Relaxed structures from a DFT study of Ru on W's site in free-standing monolayer 2H-WSe2

They can include metastable forms and reference structures, such as a clean host or a free molecule. Learned potentials proposed many of the starting structures, and made any amorphous part.

A slab (RuSe72W35), relaxed in HSE06:
108
Lattice="19.7233 0 0 -9.8616 17.0809 0 0 0 19" pbc="T T F"
Se 3.271 1.888 7.845
Se 6.567 1.894 7.839
Se 9.856 1.897 7.837
Se 13.141 1.897 7.84
Se 16.422 1.914 7.836
Se 4.923 4.74 7.839
Se 8.212 4.741 7.839
Se 11.5 4.744 7.838
Se -1.647 4.774 7.825
Se 1.638 4.759 7.834
Se 14.786 4.752 7.839
Se -3.289 7.598 7.837
Se 0.001 7.602 7.839
Se 3.287 7.596 7.838
Se 6.57 7.587 7.838
Se 9.858 7.588 7.838
Se 13.147 7.59 7.837
Se -4.926 10.433 7.837
Se -1.639 10.441 7.837
Se 1.647 10.443 7.837
Se 4.934 10.441 7.839
Se 8.213 10.432 7.84
Se 11.508 10.429 7.838
Se -6.55 13.267 7.825
Se -3.277 13.28 7.838
Se 0.006 13.286 7.837
Se 3.293 13.289 7.844
Se 6.573 13.291 7.821
Se 9.868 13.264 7.835
Se -4.92 16.12 7.833
Se -1.64 16.13 7.838
Se 1.648 16.134 7.839
Se 4.935 16.128 7.821
Se -0.024 1.921 7.863
Se -8.209 16.099 7.861
Se 8.308 16.183 7.934
W 9.863 0 9.5
W 16.386 0.027 9.5
Ru 0.145 0.081 9.5
W 4.92 2.84 9.5
W 8.212 2.843 9.5
W 11.497 2.846 9.5
W 1.629 2.871 9.5
W 14.782 2.855 9.5
W 18.032 2.901 9.5
W -3.288 5.703 9.5
W -0.004 5.705 9.5
W 3.283 5.697 9.5
W 6.568 5.69 9.5
W 9.857 5.691 9.5
W 13.143 5.696 9.5
W -4.932 8.539 9.5
W -1.645 8.546 9.5
W 1.646 8.547 9.5
W 4.931 8.541 9.5
W 8.213 8.534 9.5
W 11.504 8.534 9.5
W -6.567 11.381 9.5
W -3.283 11.383 9.5
W 0.004 11.39 9.5
W 3.29 11.387 9.5
W 6.573 11.398 9.5
W 9.863 11.374 9.5
W -4.922 14.225 9.499
W -1.636 14.232 9.5
W 1.645 14.237 9.5
W 4.945 14.242 9.5
W 8.217 14.177 9.5
W 11.528 14.166 9.5
W -6.56 17.055 9.5
W -3.285 17.075 9.499
W 3.296 17.075 9.5
Se -0.023 1.92 11.137
Se -8.208 16.099 11.138
Se 8.308 16.183 11.065
Se 3.271 1.888 11.155
Se 6.567 1.894 11.16
Se 9.856 1.897 11.162
Se 13.141 1.897 11.16
Se 16.422 1.914 11.165
Se 4.924 4.74 11.16
Se 8.212 4.741 11.16
Se 11.5 4.744 11.161
Se -1.647 4.774 11.175
Se 1.638 4.759 11.166
Se 14.786 4.752 11.162
Se -3.289 7.598 11.162
Se 0.001 7.602 11.161
Se 3.287 7.596 11.161
Se 6.571 7.587 11.162
Se 9.858 7.588 11.161
Se 13.147 7.59 11.162
Se -4.926 10.434 11.162
Se -1.639 10.441 11.162
Se 1.647 10.443 11.163
Se 4.934 10.441 11.161
Se 8.213 10.432 11.159
Se 11.508 10.429 11.161
Se -6.55 13.267 11.174
Se -3.277 13.28 11.161
Se 0.006 13.286 11.163
Se 3.293 13.289 11.156
Se 6.573 13.29 11.179
Se 9.868 13.264 11.165
Se -4.92 16.12 11.165
Se -1.64 16.13 11.161
Se 1.648 16.134 11.161
Se 4.935 16.128 11.179

A slab (RuSe72W35, charge -1, net moment 1 μB), relaxed in r2SCAN+rVV10:
108
Lattice="19.7951 0 0 -9.8975 17.143 0 0 0 19" pbc="T T F"
Se 3.281 1.899 7.843
Se 6.586 1.898 7.844
Se 9.897 1.899 7.835
Se 13.208 1.897 7.842
Se 16.518 1.902 7.843
Se 0.002 2.033 7.777
Se -1.65 4.802 7.838
Se 1.653 4.801 7.839
Se 4.943 4.76 7.835
Se 8.245 4.752 7.838
Se 11.551 4.752 7.838
Se 14.852 4.76 7.834
Se -3.299 7.633 7.836
Se 0.001 7.648 7.831
Se 3.301 7.634 7.836
Se 6.594 7.61 7.837
Se 9.898 7.606 7.836
Se 13.202 7.61 7.836
Se -4.95 10.477 7.836
Se -1.65 10.488 7.836
Se 1.651 10.488 7.835
Se 4.953 10.48 7.835
Se 8.239 10.453 7.838
Se 11.557 10.452 7.839
Se -6.594 13.326 7.809
Se -3.305 13.336 7.843
Se 0 13.339 7.833
Se 3.306 13.337 7.842
Se 6.601 13.333 7.81
Se 9.898 13.265 7.813
Se -4.963 16.18 7.823
Se -1.656 16.19 7.838
Se 1.654 16.19 7.838
Se 4.958 16.177 7.81
Se -8.342 16.193 7.935
Se 8.363 16.22 7.951
Ru 0.043 0.302 9.5
W 8.247 2.848 9.501
W 11.549 2.847 9.5
W -1.633 2.9 9.5
W 1.636 2.897 9.501
W 4.931 2.859 9.502
W 14.864 2.858 9.5
W -3.304 5.732 9.501
W 3.307 5.733 9.502
W 6.593 5.706 9.501
W 9.898 5.704 9.501
W 13.202 5.706 9.501
W 0 5.756 9.501
W -4.949 8.574 9.501
W -1.648 8.587 9.501
W 1.65 8.588 9.501
W 4.95 8.576 9.501
W 8.245 8.551 9.5
W 11.551 8.551 9.501
W -6.59 11.437 9.501
W -3.302 11.428 9.501
W 0.001 11.439 9.501
W 3.302 11.429 9.5
W 6.593 11.44 9.499
W 9.897 11.396 9.5
W 8.274 14.164 9.499
W 11.53 14.151 9.5
W -4.968 14.287 9.501
W -1.648 14.287 9.501
W 1.648 14.287 9.5
W 4.969 14.292 9.499
W -6.578 17.132 9.501
W -3.316 17.128 9.501
W -0.001 17.141 9.5
W 3.318 17.125 9.499
W 6.554 17.133 9.498
Se 8.363 16.22 11.046
Se -8.343 16.192 11.065
Se 3.28 1.898 11.16
Se 6.587 1.898 11.159
Se 9.898 1.899 11.166
Se 13.209 1.897 11.157
Se 16.517 1.901 11.156
Se 0.001 2.032 11.223
Se -1.651 4.801 11.164
Se 1.652 4.801 11.163
Se 4.944 4.76 11.168
Se 8.246 4.753 11.164
Se 11.551 4.752 11.163
Se 14.852 4.759 11.166
Se -3.299 7.633 11.166
Se 0.001 7.648 11.172
Se 3.301 7.635 11.166
Se 6.594 7.611 11.165
Se 9.898 7.606 11.166
Se 13.202 7.609 11.165
Se -4.951 10.477 11.166
Se -1.65 10.489 11.167
Se 1.651 10.489 11.167
Se 4.953 10.481 11.165
Se 8.239 10.454 11.161
Se 11.556 10.453 11.162
Se -6.595 13.326 11.192
Se -3.305 13.337 11.159
Se 0.001 13.339 11.168
Se 3.307 13.337 11.157
Se 6.601 13.334 11.187
Se 9.897 13.266 11.186
Se -4.964 16.18 11.179
Se -1.655 16.19 11.164
Se 1.655 16.19 11.162
Se 4.959 16.177 11.187

A slab (RuSe72W35, charge -1, net moment 1 μB), relaxed in r2SCAN+rVV10:
108
Lattice="19.7951 0 0 -9.8975 17.143 0 0 0 19" pbc="T T F"
Se 3.287 1.888 7.842
Se 6.594 1.902 7.83
Se 9.888 1.906 7.831
Se 13.174 1.909 7.835
Se 16.439 1.939 7.812
Se -1.649 4.759 7.809
Se 1.634 4.76 7.808
Se 4.937 4.756 7.839
Se 8.239 4.765 7.833
Se 11.537 4.769 7.831
Se 14.833 4.782 7.834
Se -3.296 7.614 7.832
Se 0.001 7.611 7.839
Se 3.298 7.616 7.835
Se 6.595 7.623 7.832
Se 9.892 7.627 7.834
Se 13.192 7.628 7.832
Se -4.935 10.468 7.832
Se -1.638 10.47 7.831
Se 1.656 10.474 7.83
Se 4.953 10.483 7.835
Se 8.25 10.492 7.842
Se 11.549 10.483 7.832
Se -6.566 13.312 7.837
Se -3.274 13.319 7.827
Se 0.012 13.328 7.831
Se 3.307 13.338 7.841
Se 6.6 13.353 7.823
Se 9.902 13.354 7.842
Se -8.137 16.126 7.778
Se -4.913 16.172 7.835
Se -1.636 16.184 7.831
Se 1.653 16.192 7.832
Se 4.942 16.191 7.807
Se 8.296 16.271 7.934
Se -0.03 1.788 7.952
W 9.901 -0.001 9.496
W 16.388 0.083 9.5
W 4.943 2.843 9.497
W 1.665 2.902 9.498
W 8.24 2.857 9.496
W 11.529 2.865 9.496
W 14.819 2.875 9.497
W 18.029 2.896 9.498
W -3.285 5.713 9.496
W -0.003 5.695 9.497
W 3.275 5.707 9.497
W 6.591 5.719 9.497
W 9.89 5.72 9.496
W 13.182 5.728 9.496
W -4.944 8.569 9.496
W -1.65 8.569 9.496
W 1.653 8.573 9.497
W 4.949 8.574 9.498
W 8.242 8.578 9.498
W 11.544 8.581 9.497
W -6.584 11.413 9.498
W -3.284 11.421 9.497
W 0.01 11.424 9.497
W 3.301 11.427 9.498
W 9.909 11.444 9.5
W 6.595 11.451 9.5
W -8.205 14.279 9.5
W -4.911 14.266 9.498
W -1.635 14.277 9.497
W 1.652 14.289 9.497
W 4.961 14.302 9.5
W 8.23 14.277 9.501
Ru -9.66 16.951 9.501
W -6.567 17.108 9.499
W -3.28 17.139 9.497
W 3.304 17.133 9.497
Se -0.03 1.79 11.045
Se 8.295 16.273 11.067
Se 3.288 1.889 11.154
Se 6.595 1.902 11.162
Se 9.888 1.906 11.16
Se 13.173 1.91 11.158
Se 16.438 1.941 11.185
Se -1.65 4.76 11.185
Se 1.634 4.761 11.186
Se 4.938 4.756 11.154
Se 8.239 4.764 11.159
Se 11.537 4.769 11.161
Se 14.832 4.783 11.158
Se -3.296 7.614 11.161
Se 0 7.611 11.154
Se 3.297 7.615 11.159
Se 6.594 7.622 11.163
Se 9.892 7.626 11.16
Se 13.193 7.627 11.16
Se -4.934 10.467 11.162
Se -1.638 10.469 11.162
Se 1.655 10.474 11.164
Se 4.952 10.482 11.162
Se 8.249 10.49 11.157
Se 11.55 10.482 11.165
Se -6.564 13.311 11.161
Se -3.273 13.319 11.168
Se 0.012 13.328 11.162
Se 3.305 13.338 11.156
Se 6.598 13.352 11.178
Se 9.903 13.353 11.159
Se -8.136 16.127 11.222
Se -4.912 16.172 11.161
Se -1.636 16.184 11.162
Se 1.652 16.193 11.162
Se 4.94 16.192 11.191

A slab (RuSe72W35, charge -1, net moment 3 μB), relaxed in r2SCAN+rVV10:
108
Lattice="19.7951 0 0 -9.8975 17.143 0 0 0 19" pbc="T T F"
Se 3.304 1.908 7.837
Se 6.601 1.904 7.837
Se 9.898 1.904 7.836
Se 13.195 1.904 7.837
Se 16.493 1.907 7.837
Se -1.645 4.782 7.82
Se 1.645 4.781 7.82
Se 4.949 4.765 7.837
Se 8.247 4.762 7.837
Se 11.548 4.762 7.837
Se 14.847 4.765 7.837
Se -3.299 7.622 7.836
Se 0 7.629 7.837
Se 3.299 7.622 7.836
Se 6.597 7.62 7.836
Se 9.897 7.62 7.837
Se 13.198 7.62 7.835
Se -4.946 10.476 7.836
Se -1.648 10.478 7.834
Se 1.648 10.478 7.834
Se 4.946 10.476 7.836
Se 8.245 10.476 7.837
Se 11.549 10.476 7.837
Se -6.58 13.328 7.82
Se -3.291 13.33 7.837
Se 0 13.332 7.834
Se 3.292 13.33 7.837
Se 6.58 13.329 7.82
Se 9.898 13.33 7.837
Se -4.934 16.178 7.82
Se -1.648 16.19 7.836
Se 1.648 16.19 7.836
Se 4.935 16.178 7.82
Se 0 1.907 7.878
Se -8.245 16.19 7.877
Se 8.248 16.191 7.879
Ru 0.004 0.001 9.503
W 3.361 0.007 9.5
W 9.898 0 9.5
W 16.434 0.006 9.5
W 1.686 2.907 9.5
W 4.951 2.859 9.5
W 8.25 2.857 9.5
W 11.545 2.857 9.5
W 14.844 2.859 9.5
W 18.111 2.909 9.5
W -3.291 5.719 9.5
W 0 5.724 9.5
W 3.291 5.719 9.5
W 6.598 5.717 9.5
W 9.898 5.715 9.5
W 13.197 5.717 9.5
W -4.948 8.573 9.5
W -1.651 8.578 9.5
W 1.651 8.578 9.5
W 4.948 8.573 9.5
W 8.246 8.571 9.5
W 11.549 8.571 9.5
W -6.591 11.434 9.5
W -3.295 11.426 9.5
W 0 11.429 9.5
W 3.295 11.426 9.5
W 6.591 11.434 9.5
W 9.898 11.427 9.5
W 8.223 14.23 9.5
W 11.573 14.231 9.5
W -4.941 14.282 9.5
W -1.644 14.285 9.5
W 1.644 14.285 9.5
W 4.941 14.282 9.5
W -3.299 17.135 9.5
W 3.3 17.135 9.5
Se 0 1.906 11.121
Se -8.246 16.19 11.122
Se 8.249 16.192 11.12
Se 3.303 1.908 11.163
Se 6.601 1.904 11.163
Se 9.898 1.904 11.165
Se 13.195 1.904 11.163
Se 16.493 1.907 11.162
Se -1.645 4.782 11.18
Se 1.645 4.781 11.18
Se 4.949 4.765 11.164
Se 8.247 4.762 11.164
Se 11.548 4.762 11.163
Se 14.847 4.765 11.163
Se -3.299 7.622 11.164
Se 0 7.629 11.164
Se 3.299 7.622 11.165
Se 6.597 7.62 11.165
Se 9.897 7.62 11.164
Se 13.198 7.62 11.165
Se -4.947 10.476 11.164
Se -1.648 10.478 11.167
Se 1.648 10.478 11.167
Se 4.947 10.476 11.165
Se 8.246 10.476 11.163
Se 11.549 10.476 11.163
Se -6.58 13.328 11.18
Se -3.291 13.33 11.164
Se 0 13.332 11.167
Se 3.292 13.33 11.164
Se 6.58 13.329 11.18
Se 9.898 13.33 11.163
Se -4.934 16.178 11.18
Se -1.648 16.19 11.165
Se 1.648 16.19 11.164
Se 4.935 16.178 11.18

A slab (RuSe72W35, charge -1, net moment 1 μB), relaxed in HSE06:
108
Lattice="19.7233 0 0 -9.8616 17.0809 0 0 0 19" pbc="T T F"
Se 3.269 1.891 7.846
Se 6.562 1.89 7.846
Se 9.861 1.891 7.838
Se 13.161 1.889 7.845
Se 16.459 1.894 7.849
Se 0.002 2.032 7.783
Se 4.925 4.742 7.837
Se 8.215 4.734 7.84
Se 11.509 4.733 7.84
Se 14.799 4.741 7.837
Se -1.646 4.788 7.84
Se 1.648 4.787 7.842
Se -3.287 7.607 7.838
Se 0.001 7.621 7.833
Se 3.29 7.609 7.838
Se 6.57 7.581 7.839
Se 9.862 7.576 7.838
Se 13.154 7.58 7.838
Se -4.932 10.438 7.837
Se 4.935 10.442 7.837
Se 8.207 10.413 7.842
Se 11.516 10.411 7.842
Se -1.644 10.451 7.837
Se 1.645 10.451 7.837
Se 9.862 13.209 7.816
Se -6.574 13.275 7.816
Se -3.296 13.288 7.845
Se 0 13.291 7.836
Se 3.296 13.289 7.846
Se 6.581 13.285 7.818
Se -4.947 16.122 7.825
Se -1.651 16.131 7.84
Se 1.647 16.131 7.841
Se 4.938 16.117 7.812
Se -8.322 16.136 7.943
Se 8.348 16.17 7.965
Ru 0.053 0.311 9.5
W 4.914 2.848 9.5
W 8.216 2.837 9.5
W 11.507 2.836 9.499
W 14.808 2.848 9.5
W -1.628 2.896 9.5
W 1.633 2.892 9.5
W -3.293 5.713 9.5
W -0.001 5.737 9.5
W 3.296 5.715 9.5
W 6.569 5.684 9.5
W 9.862 5.681 9.499
W 13.155 5.684 9.499
W -4.931 8.543 9.5
W 4.933 8.546 9.5
W 8.215 8.518 9.5
W 11.51 8.517 9.499
W -1.642 8.557 9.5
W 1.644 8.558 9.5
W 9.862 11.347 9.5
W -6.565 11.39 9.5
W -3.291 11.386 9.5
W 0 11.398 9.499
W 3.291 11.387 9.499
W 6.568 11.395 9.5
W 8.253 14.113 9.5
W 11.48 14.1 9.5
W -4.95 14.236 9.5
W -1.643 14.235 9.5
W 1.642 14.235 9.499
W 4.95 14.241 9.499
W -6.557 17.067 9.5
W -3.304 17.065 9.5
W -0.002 17.078 9.499
W 3.304 17.062 9.499
W 6.526 17.066 9.5
Se 8.348 16.17 11.035
Se -8.322 16.136 11.057
Se 3.269 1.891 11.155
Se 6.563 1.89 11.154
Se 9.861 1.891 11.161
Se 13.16 1.889 11.154
Se 16.458 1.894 11.151
Se 0.001 2.032 11.217
Se 4.926 4.743 11.163
Se 8.216 4.734 11.159
Se 11.509 4.733 11.158
Se 14.798 4.741 11.162
Se -1.646 4.788 11.16
Se 1.648 4.787 11.159
Se -3.287 7.607 11.162
Se 0.001 7.622 11.167
Se 3.29 7.609 11.162
Se 6.57 7.581 11.16
Se 9.862 7.576 11.161
Se 13.154 7.58 11.161
Se -4.932 10.438 11.162
Se 4.935 10.442 11.162
Se 8.207 10.413 11.158
Se 11.516 10.411 11.158
Se -1.644 10.451 11.162
Se 1.645 10.452 11.162
Se 9.861 13.209 11.184
Se -6.574 13.275 11.185
Se -3.295 13.288 11.154
Se 0 13.291 11.163
Se 3.296 13.289 11.153
Se 6.581 13.285 11.181
Se -4.947 16.122 11.175
Se -1.651 16.131 11.159
Se 1.647 16.131 11.158
Se 4.938 16.117 11.187

A slab (RuSe72W35, charge -1, net moment 3 μB), relaxed in HSE06:
108
Lattice="19.7233 0 0 -9.8616 17.0809 0 0 0 19" pbc="T T F"
Se 3.293 1.901 7.842
Se 6.578 1.896 7.841
Se 9.862 1.897 7.839
Se 13.146 1.896 7.84
Se 16.432 1.901 7.841
Se 4.931 4.748 7.841
Se 8.218 4.744 7.841
Se 11.506 4.744 7.84
Se 14.793 4.748 7.841
Se -1.64 4.764 7.825
Se 1.641 4.764 7.825
Se -3.287 7.595 7.839
Se 0 7.6 7.84
Se 3.287 7.595 7.839
Se 6.574 7.592 7.839
Se 9.862 7.592 7.84
Se 13.15 7.592 7.839
Se -4.927 10.437 7.839
Se -1.642 10.439 7.837
Se 1.642 10.439 7.837
Se 4.928 10.437 7.839
Se 8.215 10.437 7.841
Se 11.509 10.437 7.841
Se -6.556 13.278 7.825
Se -3.28 13.281 7.84
Se 0 13.283 7.837
Se 3.28 13.281 7.84
Se 6.557 13.278 7.825
Se 9.862 13.279 7.841
Se -4.916 16.12 7.825
Se -1.641 16.13 7.839
Se 1.641 16.13 7.839
Se 4.916 16.119 7.824
Se 0 1.896 7.884
Se -8.219 16.133 7.884
Se 8.22 16.133 7.884
Ru 0.001 0 9.503
W 3.348 0.006 9.5
W 9.862 -0.001 9.5
W 16.375 0.005 9.5
W 4.935 2.849 9.501
W 8.221 2.846 9.5
W 11.503 2.846 9.5
W 14.789 2.849 9.5
W 1.68 2.896 9.5
W 18.045 2.897 9.5
W -3.28 5.7 9.5
W 0 5.703 9.5
W 3.281 5.7 9.501
W 6.575 5.696 9.501
W 9.862 5.694 9.5
W 13.149 5.696 9.5
W -4.93 8.541 9.5
W -1.644 8.546 9.5
W 1.645 8.546 9.5
W 4.93 8.541 9.501
W 8.216 8.539 9.501
W 11.508 8.539 9.5
W -6.565 11.39 9.5
W -3.283 11.383 9.5
W 0 11.387 9.5
W 3.283 11.383 9.5
W 6.566 11.39 9.5
W 9.862 11.382 9.5
W -4.923 14.229 9.5
W -1.638 14.232 9.5
W 1.638 14.232 9.5
W 4.923 14.23 9.5
W 8.193 14.178 9.5
W 11.531 14.179 9.5
W -3.285 17.072 9.501
W 3.285 17.072 9.5
Se 0 1.895 11.116
Se -8.22 16.133 11.116
Se 8.221 16.134 11.115
Se 3.293 1.901 11.16
Se 6.578 1.896 11.16
Se 9.862 1.897 11.161
Se 13.146 1.896 11.159
Se 16.431 1.901 11.158
Se 4.931 4.748 11.16
Se 8.218 4.744 11.16
Se 11.506 4.744 11.16
Se 14.793 4.748 11.159
Se -1.64 4.764 11.176
Se 1.641 4.764 11.176
Se -3.287 7.595 11.161
Se 0 7.6 11.16
Se 3.287 7.595 11.162
Se 6.574 7.592 11.162
Se 9.862 7.592 11.16
Se 13.15 7.592 11.161
Se -4.927 10.437 11.161
Se -1.642 10.439 11.163
Se 1.642 10.439 11.163
Se 4.928 10.437 11.162
Se 8.215 10.437 11.16
Se 11.509 10.437 11.16
Se -6.556 13.278 11.176
Se -3.28 13.281 11.16
Se 0 13.283 11.163
Se 3.28 13.281 11.16
Se 6.557 13.278 11.176
Se 9.862 13.279 11.159
Se -4.916 16.12 11.176
Se -1.64 16.13 11.162
Se 1.641 16.13 11.161
Se 4.916 16.12 11.175

A slab (RuSe72W35, charge -2), relaxed in r2SCAN+rVV10:
108
Lattice="19.7951 0 0 -9.8975 17.143 0 0 0 19" pbc="T T F"
Se 3.258 1.881 7.848
Se 6.575 1.892 7.841
Se 9.883 1.897 7.838
Se 13.18 1.902 7.838
Se 16.462 1.936 7.829
Se -0.069 1.975 7.849
Se 4.926 4.748 7.841
Se -1.658 4.817 7.801
Se 1.635 4.775 7.834
Se 8.232 4.752 7.84
Se 11.536 4.757 7.837
Se 14.834 4.775 7.84
Se -3.302 7.63 7.836
Se 0.001 7.636 7.839
Se 3.295 7.626 7.835
Se 6.585 7.61 7.838
Se 9.888 7.612 7.837
Se 13.193 7.616 7.836
Se -4.941 10.468 7.836
Se -1.64 10.481 7.835
Se 1.657 10.485 7.834
Se 4.957 10.486 7.84
Se 8.237 10.462 7.838
Se 11.552 10.459 7.84
Se -6.555 13.298 7.8
Se -3.284 13.325 7.839
Se 0.012 13.335 7.834
Se 3.317 13.344 7.846
Se 9.908 13.288 7.828
Se 6.613 13.354 7.814
Se -8.222 16.096 7.849
Se -4.944 16.17 7.833
Se -1.645 16.183 7.835
Se 1.662 16.192 7.84
Se 4.974 16.193 7.814
Se 8.417 16.288 7.993
W 16.435 0.062 9.5
Ru 0.306 0.176 9.5
W 4.917 2.839 9.5
W 8.23 2.845 9.5
W 1.603 2.887 9.5
W 11.529 2.853 9.5
W 14.824 2.865 9.5
W 18.032 2.974 9.5
W -3.289 5.731 9.5
W -0.016 5.731 9.5
W 3.285 5.725 9.5
W 6.579 5.704 9.5
W 9.887 5.708 9.5
W 13.182 5.719 9.5
W -1.651 8.583 9.5
W 1.653 8.585 9.5
W 4.943 8.574 9.5
W 8.236 8.558 9.5
W 11.544 8.556 9.5
W 14.844 8.57 9.5
W -6.579 11.429 9.5
W -3.289 11.421 9.5
W 0.01 11.434 9.5
W 3.304 11.432 9.5
W 9.893 11.405 9.5
W 6.6 11.455 9.5
W 11.592 14.129 9.5
W 8.272 14.202 9.5
W -4.942 14.264 9.5
W -1.636 14.281 9.5
W 1.655 14.288 9.5
W 4.98 14.303 9.5
W -6.595 17.087 9.5
W -3.297 17.125 9.5
W -0.001 17.137 9.5
W 3.323 17.131 9.501
Se 8.417 16.288 11.008
Se 3.258 1.88 11.152
Se 6.575 1.892 11.159
Se 9.883 1.897 11.163
Se 13.179 1.902 11.162
Se 16.462 1.936 11.172
Se -0.069 1.975 11.152
Se 4.926 4.748 11.159
Se -1.658 4.817 11.2
Se 1.635 4.775 11.167
Se 8.232 4.752 11.16
Se 11.536 4.757 11.163
Se 14.834 4.775 11.161
Se -3.302 7.63 11.165
Se 0.001 7.636 11.162
Se 3.295 7.626 11.166
Se 6.585 7.61 11.163
Se 9.888 7.612 11.163
Se 13.193 7.617 11.165
Se -4.941 10.469 11.164
Se -1.64 10.481 11.166
Se 1.657 10.485 11.167
Se 4.957 10.486 11.16
Se 8.237 10.462 11.162
Se 11.552 10.459 11.161
Se -6.555 13.298 11.2
Se -3.284 13.325 11.162
Se 0.012 13.335 11.167
Se 3.317 13.344 11.155
Se 9.908 13.288 11.172
Se 6.613 13.354 11.187
Se -8.222 16.096 11.151
Se -4.944 16.171 11.167
Se -1.646 16.183 11.166
Se 1.662 16.192 11.161
Se 4.974 16.193 11.187

A slab (RuSe72W35, charge -2), relaxed in r2SCAN+rVV10:
108
Lattice="19.7951 0 0 -9.8975 17.143 0 0 0 19" pbc="T T F"
Se 8.017 16.143 7.585
Se 13.153 1.911 7.821
Se 16.442 1.961 7.778
Se -1.642 4.761 7.823
Se 11.53 4.776 7.837
Se 14.828 4.788 7.828
Se -3.295 7.615 7.839
Se 6.593 7.618 7.847
Se 9.892 7.636 7.84
Se 13.19 7.64 7.836
Se -4.929 10.479 7.844
Se -1.639 10.462 7.848
Se 1.647 10.455 7.84
Se 4.94 10.467 7.83
Se 8.259 10.505 7.83
Se 11.556 10.509 7.834
Se -0.001 13.318 7.849
Se 3.273 13.317 7.816
Se 6.568 13.324 7.78
Se 9.941 13.423 7.841
Se 1.623 16.182 7.831
Se 4.865 16.186 7.763
Se 6.588 1.896 7.888
Se 9.875 1.905 7.855
Se 1.639 4.697 7.874
Se 4.937 4.733 7.88
Se 8.234 4.762 7.86
Se 0.004 7.591 7.857
Se 3.293 7.592 7.855
Se -6.55 13.346 7.891
Se -3.274 13.323 7.868
Se -8.149 16.196 7.915
Se -4.892 16.176 7.901
Se -1.638 16.18 7.869
Se -0.084 1.745 8.007
Se 3.288 1.853 7.952
W 16.4 0.048 9.373
W 4.928 14.291 9.447
W 8.202 14.352 9.389
W 8.244 2.859 9.532
W 11.528 2.869 9.501
W 14.806 2.867 9.474
W 18.025 2.898 9.507
W -3.291 5.711 9.498
W -0.004 5.687 9.524
W 3.289 5.698 9.532
W 6.591 5.721 9.524
W 9.891 5.731 9.507
W 13.181 5.734 9.496
W -4.945 8.574 9.502
W -1.648 8.559 9.51
W 1.65 8.56 9.514
W 4.945 8.572 9.508
W 8.246 8.594 9.498
W 11.542 8.6 9.499
W -6.577 11.414 9.515
W -3.277 11.413 9.521
W 0.01 11.412 9.512
W 3.295 11.422 9.495
W 6.587 11.441 9.481
W 9.91 11.477 9.487
W -1.626 14.269 9.532
W 1.648 14.28 9.501
W 0.008 17.137 9.521
W 3.268 17.133 9.483
W 1.6 2.843 9.578
W 4.957 2.847 9.566
W -8.171 14.337 9.563
W -4.884 14.272 9.56
W -6.506 17.045 9.626
W -3.252 17.133 9.558
Ru 0.573 0.064 9.752
Se 8.37 16.34 10.879
Se 16.426 1.881 11.13
Se 14.828 4.765 11.15
Se 8.252 10.52 11.145
Se 3.315 13.336 11.148
Se 6.609 13.385 11.102
Se 9.847 13.419 11.119
Se 4.959 16.197 11.111
Se -0.062 1.927 11.218
Se 3.308 1.892 11.234
Se 6.62 1.907 11.218
Se 9.905 1.909 11.181
Se 13.176 1.905 11.151
Se -1.673 4.764 11.199
Se 1.641 4.758 11.21
Se 4.948 4.771 11.201
Se 8.251 4.779 11.182
Se 11.542 4.776 11.165
Se -3.304 7.607 11.166
Se -0.001 7.604 11.175
Se 3.301 7.618 11.18
Se 6.602 7.641 11.172
Se 9.894 7.645 11.163
Se 13.187 7.634 11.161
Se -4.933 10.458 11.179
Se -1.632 10.454 11.18
Se 1.662 10.468 11.174
Se 4.954 10.491 11.159
Se 11.533 10.506 11.165
Se -6.551 13.29 11.198
Se -3.25 13.296 11.209
Se 0.029 13.314 11.181
Se -1.599 16.173 11.206
Se 1.664 16.181 11.173
Se -4.828 16.149 11.263
Se -8.022 16.066 11.415
